Relaxed surfaces of La5PTe4 (I4/mmm)

Miller indices refer to the conventional cell with roughly a = 4.5 Å, c = 32.3 Å. A slab's termination, or an adsorbate's site, needn't be the most stable one. Unless it was free, the lattice is the bulk crystal's, which may come from another functional.

A (001) slab (5 La, 1 P and 4 Te atoms), relaxed in r2SCAN with the first 2 atoms held:
10
Lattice="4.5225 0 0 0 4.5225 0 0 0 28.7294" pbc="T T F"
Te 0 0 14.405
La 2.261 2.261 14.759
Te 0 0 7.675
La 2.261 2.261 8.24
La 0 0 10.998
Te 2.261 2.261 11.418
P 2.261 2.261 17.645
La 0 0 17.682
La 2.261 2.261 20.465
Te 0 0 21.013

A (110) slab (20 La, 4 P and 16 Te atoms), relaxed in r2SCAN:
40
Lattice="6.3958 0 0 -3.1979 16.1201 0 0 0 25.2337" pbc="T T F"
Te 3.198 6.319 7.506
Te 0 9.801 7.506
Te 0 3.213 7.615
Te 3.198 12.907 7.615
La 3.198 2.882 7.958
La 0 6.561 8.018
La 3.198 9.559 8.018
La 0 13.238 7.958
P 3.198 0 8.059
La 0 0 8.245
La 3.198 6.601 10.833
La 0 9.52 10.833
La 0 2.935 10.984
Te 3.198 3.277 11.047
Te 0 12.843 11.047
La 3.198 13.185 10.984
P 0 0 11.1
La 3.198 0 11.122
Te 0 6.278 11.143
Te 3.198 9.842 11.143
La 0 0 14.112
P 3.198 0 14.133
Te 3.198 6.278 14.091
Te 0 9.842 14.091
La 3.198 2.935 14.249
Te 0 3.277 14.187
Te 3.198 12.843 14.187
La 0 13.185 14.249
La 0 6.601 14.401
La 3.198 9.52 14.401
La 3.198 0 16.988
P 0 0 17.175
La 3.198 6.561 17.215
La 0 9.559 17.215
La 0 2.882 17.275
La 3.198 13.238 17.275
Te 3.198 3.213 17.619
Te 0 12.907 17.619
Te 0 6.319 17.728
Te 3.198 9.801 17.728

A (112) slab (20 La, 4 P and 16 Te atoms), relaxed in r2SCAN with the first 16 atoms held:
40
Lattice="6.3958 0 0 0 16.4342 0 0 0 27.5974" pbc="T T F"
La 3.198 8.118 11.591
Te 0 8.404 11.648
Te 3.198 11.377 12.238
La 0 11.725 12.307
P 0 14.567 12.871
La 3.198 14.567 12.871
La 0 0.976 13.435
Te 3.198 1.323 13.504
Te 0 4.296 14.094
La 3.198 4.583 14.15
La 0 7.496 14.728
Te 3.198 7.782 14.785
Te 0 10.755 15.375
La 3.198 11.103 15.444
La 0 13.945 16.008
P 3.198 13.945 16.008
Te 0 5.808 7.643
La 3.198 6.117 8.093
Te 3.198 9.208 8.307
La 0 8.891 8.619
Te 0 12.168 8.882
La 3.198 12.381 9.295
P 3.198 15.177 9.925
La 0 15.141 10.104
Te 0 1.928 10.164
La 3.198 1.551 10.416
Te 3.198 4.888 10.941
La 0 5.194 10.925
La 3.198 0.389 16.649
Te 0 0.716 16.704
La 0 3.982 17.142
Te 3.198 3.735 17.429
La 3.198 6.949 17.74
Te 0 7.043 18.14
La 0 10.399 18.444
Te 3.198 10.069 18.745
La 3.198 13.302 18.762
P 0 13.221 18.943
La 0 15.884 19.588
Te 3.198 16.3 19.979

A (114) slab (20 La, 4 P and 16 Te atoms), relaxed in r2SCAN with the first 17 atoms held:
40
Lattice="6.3958 0 0 3.1979 17.3425 0 0 0 29.3847" pbc="T T F"
La 3.198 4.155 12.54
Te 6.396 4.426 12.647
La 3.198 14.139 13.061
Te 6.396 14.469 13.191
Te 3.198 7.243 13.765
La 6.396 7.573 13.896
Te 3.198 17.286 14.309
La 3.198 0.215 14.417
La 3.198 10.266 14.964
P 6.396 10.266 14.964
La 6.396 2.975 15.512
Te 3.198 3.247 15.62
La 6.396 12.96 16.033
Te 3.198 13.289 16.164
Te 6.396 6.064 16.737
La 3.198 6.393 16.868
Te 6.396 16.106 17.282
Te 3.198 9.821 7.747
La 6.396 10.158 8.217
P 6.396 12.662 9.344
La 3.198 12.546 9.516
Te 3.198 15.755 10.017
La 6.396 15.372 10.249
Te 6.396 8.34 10.74
La 3.198 8.867 10.945
Te 3.198 1.29 11.116
La 6.396 1.334 11.561
La 6.396 11.386 12.143
P 3.198 11.416 12.157
La 3.198 16.378 17.482
La 6.396 9.199 17.588
P 3.198 9.097 17.796
La 3.198 1.632 18.514
Te 6.396 2.191 18.642
La 3.198 11.759 18.875
Te 6.396 11.924 19.313
La 6.396 15.113 20.187
Te 3.198 14.703 20.476
La 6.396 0.411 21.155
Te 3.198 0.659 21.679

A (114) slab (20 La, 4 P and 16 Te atoms), relaxed in r2SCAN:
40
Lattice="6.3958 0 0 3.1979 17.3425 0 0 0 26.9563" pbc="T T F"
Te 3.198 9.937 7.621
Te 6.396 2.53 8.143
La 6.396 10.238 8.095
La 3.198 2.747 8.723
P 6.396 12.674 9.328
Te 3.198 5.742 9.443
La 3.198 12.58 9.494
La 6.396 5.303 9.804
Te 3.198 15.704 10.107
La 6.396 15.32 10.366
Te 6.396 8.472 10.677
La 3.198 8.795 10.794
La 6.396 1.441 11.25
Te 3.198 1.128 11.396
P 3.198 11.448 12.088
La 6.396 11.422 12.113
La 3.198 4.208 12.431
Te 6.396 4.351 12.781
La 3.198 14.185 13.174
Te 6.396 14.441 13.344
Te 3.198 7.271 13.612
La 6.396 7.527 13.782
Te 6.396 0.019 14.176
La 3.198 0.162 14.525
La 3.198 10.29 14.843
P 6.396 10.265 14.868
Te 3.198 3.241 15.56
La 6.396 2.928 15.706
La 6.396 12.917 16.162
Te 3.198 13.24 16.28
La 3.198 6.392 16.59
Te 6.396 6.008 16.849
La 3.198 16.409 17.152
La 6.396 9.132 17.462
Te 6.396 15.97 17.513
P 3.198 9.038 17.629
La 3.198 1.623 18.234
Te 6.396 1.84 18.814
La 3.198 11.474 18.862
Te 6.396 11.775 19.336

A (116) slab (20 La, 4 P and 16 Te atoms), relaxed in r2SCAN with the first 16 atoms held:
40
Lattice="6.3958 0 0 0 18.7589 0 0 0 27.8303" pbc="T T F"
Te 3.198 0.276 11.766
P 0 7.311 12.231
La 3.198 7.311 12.231
Te 3.198 14.345 12.697
La 0 14.596 12.846
Te 0 2.88 13.316
La 3.198 3.185 13.497
La 0 9.801 13.713
Te 3.198 10.105 13.895
La 3.198 17.148 14.365
Te 0 17.399 14.514
La 0 5.675 14.979
P 3.198 5.675 14.979
Te 0 12.71 15.445
La 3.198 12.961 15.594
Te 3.198 1.245 16.064
Te 0 6.316 7.721
La 3.198 6.576 8.233
P 3.198 8.922 9.681
La 0 8.799 9.828
Te 0 16.156 9.832
La 3.198 16.307 10.329
Te 3.198 4.442 10.491
La 0 4.915 10.756
Te 0 11.808 10.976
La 3.198 11.401 11.102
La 0 18.728 11.768
La 0 1.576 16.111
La 3.198 8.169 16.522
Te 0 8.459 16.702
La 0 15.385 17.095
Te 3.198 15.871 17.304
La 3.198 4.186 17.374
P 0 4.047 17.532
La 0 11.393 18.2
Te 3.198 10.978 18.367
La 0 6.345 19.021
Te 3.198 6.608 19.521
La 3.198 13.833 19.575
Te 0 14.008 20.117
